Relaxed surfaces of Au3ZnO4 (R-3m)

Miller indices refer to the conventional cell with roughly a = 6.3 Å, c = 26.2 Å. A slab's termination, or an adsorbate's site, needn't be the most stable one. Unless it was free, the lattice is the bulk crystal's, which may come from another functional.

A (0001) slab (24 Au, 32 O and 8 Zn atoms), relaxed in r2SCAN+rVV10:
64
Lattice="6.2456 0 0 0 10.8177 0 0 0 30.8704" pbc="T T F"
Au 4.481 6.453 7.492
Au 1.933 5.874 7.637
Au 3.713 4.045 7.662
O 3.302 2.202 7.897
O 0.166 6.853 7.969
Zn 3.182 1.795 9.713
Zn 0.077 7.211 9.857
O 1.529 0.843 10.342
O 4.849 0.838 10.343
O 0.071 9.134 10.358
O 3.181 3.712 10.516
O 1.733 6.253 10.523
O 4.657 6.255 10.506
Au 0.064 1.792 11.34
Au 1.635 9.925 11.339
Au 4.754 9.924 11.341
Au 1.618 4.495 11.475
Au 4.757 4.497 11.462
Au 3.198 7.236 11.458
O 3.193 10.674 12.328
O 1.469 2.735 12.398
O 4.904 2.74 12.392
O 1.75 8.235 12.397
O 4.647 8.232 12.398
Zn 3.188 1.804 12.537
O 0.061 5.255 12.467
Zn 0.075 7.218 12.606
O 3.194 1.778 14.525
O 0.083 7.239 14.583
Au 1.634 0.901 15.437
Au 4.757 0.902 15.434
Au 3.2 3.583 15.4
Au 1.644 6.31 15.435
Au 4.766 6.311 15.436
Au 0.077 9.037 15.47
O 0.071 0.025 16.345
O 3.205 5.382 16.287
Zn 0.066 -0.001 18.334
Zn 3.198 5.403 18.265
O 3.184 7.366 18.404
O 0.071 1.947 18.542
O 1.524 4.388 18.473
O 4.873 4.386 18.474
O 1.781 9.881 18.478
O 4.592 9.886 18.472
Au 0.076 5.385 19.413
Au 1.634 8.124 19.409
Au 4.741 8.126 19.395
Au 3.187 0.011 19.531
Au 1.631 2.697 19.53
Au 4.757 2.696 19.532
O 4.856 6.367 20.347
O 1.534 6.366 20.364
O 0.058 8.908 20.355
O 1.726 0.964 20.527
O 4.652 0.96 20.529
O 3.194 3.487 20.512
Zn 3.2 5.409 21.014
Zn 0.059 0.008 21.157
O 3.289 5.768 22.901
O 0.179 10.419 22.974
Au 5.056 6.747 23.233
Au 0.59 8.575 23.209
Au 1.359 6.167 23.379

A (0001) slab (36 Au, 48 O and 12 Zn atoms), relaxed in r2SCAN+rVV10 with the first 42 atoms held:
96
Lattice="6.2456 0 0 0 10.8177 0 0 0 39.1955" pbc="T T F"
O 3.123 1.803 14.546
O 0 7.212 14.546
Au 1.561 0.901 15.435
Au 4.684 0.901 15.435
Au 3.123 3.606 15.435
Au 1.561 6.31 15.435
Au 4.684 6.31 15.435
Au 0 9.015 15.435
O 0 0 16.324
O 3.123 5.409 16.324
Zn 0 0 18.261
Zn 3.123 5.409 18.261
O 0 1.945 18.609
O 1.438 4.436 18.609
O 4.807 4.436 18.609
O 3.123 7.354 18.609
O 1.684 9.845 18.609
O 4.561 9.845 18.609
Au 3.123 0 19.598
Au 1.561 2.704 19.598
Au 4.684 2.704 19.598
Au 0 5.409 19.598
Au 1.561 8.113 19.598
Au 4.684 8.113 19.598
O 1.684 0.973 20.587
O 4.561 0.973 20.587
O 3.123 3.464 20.587
O 1.438 6.381 20.587
O 4.807 6.381 20.587
O 0 8.873 20.587
Zn 0 0 20.935
Zn 3.123 5.409 20.935
O 0 0 22.871
O 3.123 5.409 22.871
Au 0 1.803 23.76
Au 1.561 4.507 23.76
Au 4.684 4.507 23.76
Au 3.123 7.212 23.76
Au 1.561 9.916 23.76
Au 4.684 9.916 23.76
O 0 3.606 24.649
O 3.123 9.015 24.649
Au 4.411 6.439 7.471
Au 3.637 4.033 7.648
Au 1.862 5.867 7.611
O 3.238 2.188 7.894
O 0.096 6.849 7.947
Zn 3.119 1.784 9.712
Zn 0.013 7.203 9.832
O 1.465 0.834 10.337
O 4.787 0.831 10.339
O 0.007 9.124 10.354
O 3.118 3.702 10.504
O 1.667 6.243 10.508
O 4.595 6.245 10.494
Au 0.001 1.783 11.336
Au 1.571 9.917 11.335
Au 4.69 9.917 11.336
Au 4.693 4.486 11.449
Au 3.133 7.226 11.442
Au 1.555 4.484 11.461
O 3.13 10.669 12.326
O 1.407 2.729 12.393
O 4.84 2.732 12.387
O 1.687 8.223 12.385
O 4.579 8.222 12.385
O 6.244 5.243 12.451
Zn 3.125 1.798 12.551
Zn 0.009 7.207 12.572
Zn 0.009 3.611 26.623
Zn 3.125 9.02 26.644
O 6.244 5.575 26.744
O 1.687 2.595 26.81
O 4.579 2.596 26.81
O 1.407 8.089 26.802
O 4.84 8.085 26.808
O 3.13 0.149 26.869
Au 1.555 6.334 27.735
Au 4.693 6.332 27.746
Au 3.133 3.592 27.754
Au 1.571 0.9 27.861
Au 4.69 0.901 27.86
Au 0.001 9.035 27.859
O 1.667 4.574 28.688
O 4.595 4.572 28.701
O 3.118 7.116 28.692
O 0.007 1.693 28.842
O 1.465 9.983 28.858
O 4.787 9.987 28.857
Zn 0.013 3.615 29.364
Zn 3.119 9.033 29.484
O 0.096 3.969 31.249
O 3.238 8.63 31.301
Au 3.637 6.785 31.548
Au 1.862 4.951 31.584
Au 4.411 4.379 31.724
